Relaxed crystal structures

Li3Al2CrO6 (C2/m), relaxed in r2SCAN:
{"group": "C2/m", "cell": {"a": 4.914, "b": 8.512, "c": 5.012, "beta": 109.08}, "sites": [["Li", "2a", 0, 0, 0], ["Li", "4g", 0, 0.3332, 0], ["Al", "4h", 0, 0.1667, 0.5], ["Cr", "2d", 0, 0.5, 0.5], ["O", "4i", 0.2285, 0, 0.719], ["O", "8j", 0.245, 0.3278, 0.718]]}

CrO(OH) (Pmn21), relaxed in r2SCAN:
{"group": "Pmn2_1", "cell": {"a": 2.942, "b": 4.342, "c": 4.875}, "sites": [["Cr", "2a", 0, 0.2339, 0], ["O", "2a", 0, 0.4886, 0.3541], ["O", "2a", 0, 0.0112, 0.6511], ["H", "2a", 0, 0.2991, 0.4807]]}

SrCrHO2 (P4/mmm), relaxed in r2SCAN:
{"group": "P4/mmm", "cell": {"a": 3.928, "c": 3.55}, "sites": [["Sr", "1d", 0.5, 0.5, 0.5], ["Cr", "1a", 0, 0, 0], ["O", "2f", 0, 0.5, 0], ["H", "1b", 0, 0, 0.5]]}

CrWO3F3 (R3), relaxed in r2SCAN:
{"group": "R3", "cell": {"a": 5.224, "c": 13.299}, "sites": [["Cr", "3a", 0, 0, 0], ["W", "3a", 0, 0, 0.4766], ["O", "9b", 0.0906, 0.3335, 0.0812], ["F", "9b", -0.0942, -0.3419, -0.0849]]}

CrReO6 (P1), relaxed in r2SCAN:
{"group": "P1", "cell": {"a": 4.946, "b": 4.951, "c": 5.528, "alpha": 63.93, "beta": 63.53, "gamma": 89.99}, "sites": [["Cr", "1a", 0, 0, 0], ["Re", "1a", 0.5125, 0.5058, 0.9894], ["O", "1a", 0.2401, 0.3494, 0.9133], ["O", "1a", 0.3356, 0.312, 0.3789], ["O", "1a", 0.3539, 0.8515, 0.9118], ["O", "1a", 0.755, 0.2503, 0.8847], ["O", "1a", 0.8055, 0.8192, 0.3599], ["O", "1a", 0.8696, 0.7518, 0.8838]]}

CrH3TeO6 (R3), relaxed in r2SCAN:
{"group": "R3", "cell": {"a": 5.123, "c": 12.955}, "sites": [["Cr", "3a", 0, 0, 0], ["Te", "3a", 0, 0, 0.4834], ["O", "9b", 0.0357, 0.3488, 0.0719], ["O", "9b", -0.0417, -0.3548, -0.0854], ["H", "9b", -0.0084, -0.4717, -0.03]]}

CrWO3(OH)3 (R3), relaxed in r2SCAN:
{"group": "R3", "cell": {"a": 5.222, "c": 13.363}, "sites": [["Cr", "3a", 0, 0, 0], ["W", "3a", 0, 0, 0.4798], ["O", "9b", 0.0684, 0.3411, 0.0818], ["O", "9b", -0.0647, -0.3487, -0.0791], ["H", "9b", -0.0116, -0.4578, -0.0327]]}

CrTaO2(OH)4 (P1), relaxed in r2SCAN:
{"group": "P1", "cell": {"a": 5.601, "b": 5.385, "c": 5.435, "alpha": 57.52, "beta": 57.64, "gamma": 56.36}, "sites": [["Cr", "1a", 0, 0, 0], ["Ta", "1a", 0.4918, 0.4836, 0.4754], ["O", "1a", 0.7339, 0.1235, 0.3709], ["O", "1a", 0.3342, 0.7172, 0.1589], ["O", "1a", 0.132, 0.3643, 0.797], ["O", "1a", 0.2761, 0.8915, 0.6114], ["O", "1a", 0.6521, 0.2896, 0.8422], ["O", "1a", 0.8724, 0.6245, 0.2179], ["H", "1a", 0.4426, 0.9578, 0.533], ["H", "1a", 0.5392, 0.4472, 0.944], ["H", "1a", 1.0058, 0.47, 0.3407], ["H", "1a", 0.0259, 0.4691, 0.9526]]}

BaCrHO2 (P4/mmm), relaxed in r2SCAN:
{"group": "P4/mmm", "cell": {"a": 3.997, "c": 3.801}, "sites": [["Ba", "1d", 0.5, 0.5, 0.5], ["Cr", "1a", 0, 0, 0], ["O", "2f", 0, 0.5, 0], ["H", "1b", 0, 0, 0.5]]}

Li2CrHO2 (P-3m1), relaxed in r2SCAN:
{"group": "P-3m1", "cell": {"a": 2.883, "c": 7.136}, "sites": [["Cr", "1a", 0, 0, 0], ["O", "2d", "1/3", "2/3", 0.1532], ["Li", "2d", "2/3", "1/3", 0.3364], ["H", "1b", 0, 0, 0.5]]}

CrH2IO6 (P1), relaxed in r2SCAN:
{"group": "P1", "cell": {"a": 5.169, "b": 5.265, "c": 5.213, "alpha": 57.29, "beta": 59.33, "gamma": 57.3}, "sites": [["Cr", "1a", 0, 0, 0], ["I", "1a", 0.498, 0.4672, 0.5011], ["O", "1a", 0.1153, 0.3887, 0.7201], ["O", "1a", 0.7258, 0.1093, 0.3831], ["O", "1a", 0.3889, 0.7394, 0.1309], ["O", "1a", 0.8851, 0.5948, 0.2722], ["O", "1a", 0.2751, 0.8662, 0.6135], ["O", "1a", 0.617, 0.2417, 0.8643], ["H", "1a", 0.9793, 0.4988, 0.4476], ["H", "1a", 0.4483, 0.9541, 0.5118]]}
